Relaxed crystal structures

TbTiNi (P4/nmm), relaxed in revTPSS:
{"group": "P4/nmm", "origin": 2, "cell": {"a": 4.273, "c": 6.194}, "sites": [["Tb", "2c", 0.25, 0.25, 0.3731], ["Ti", "2a", 0.75, 0.25, 0], ["Ni", "2c", 0.25, 0.25, 0.8104]]}
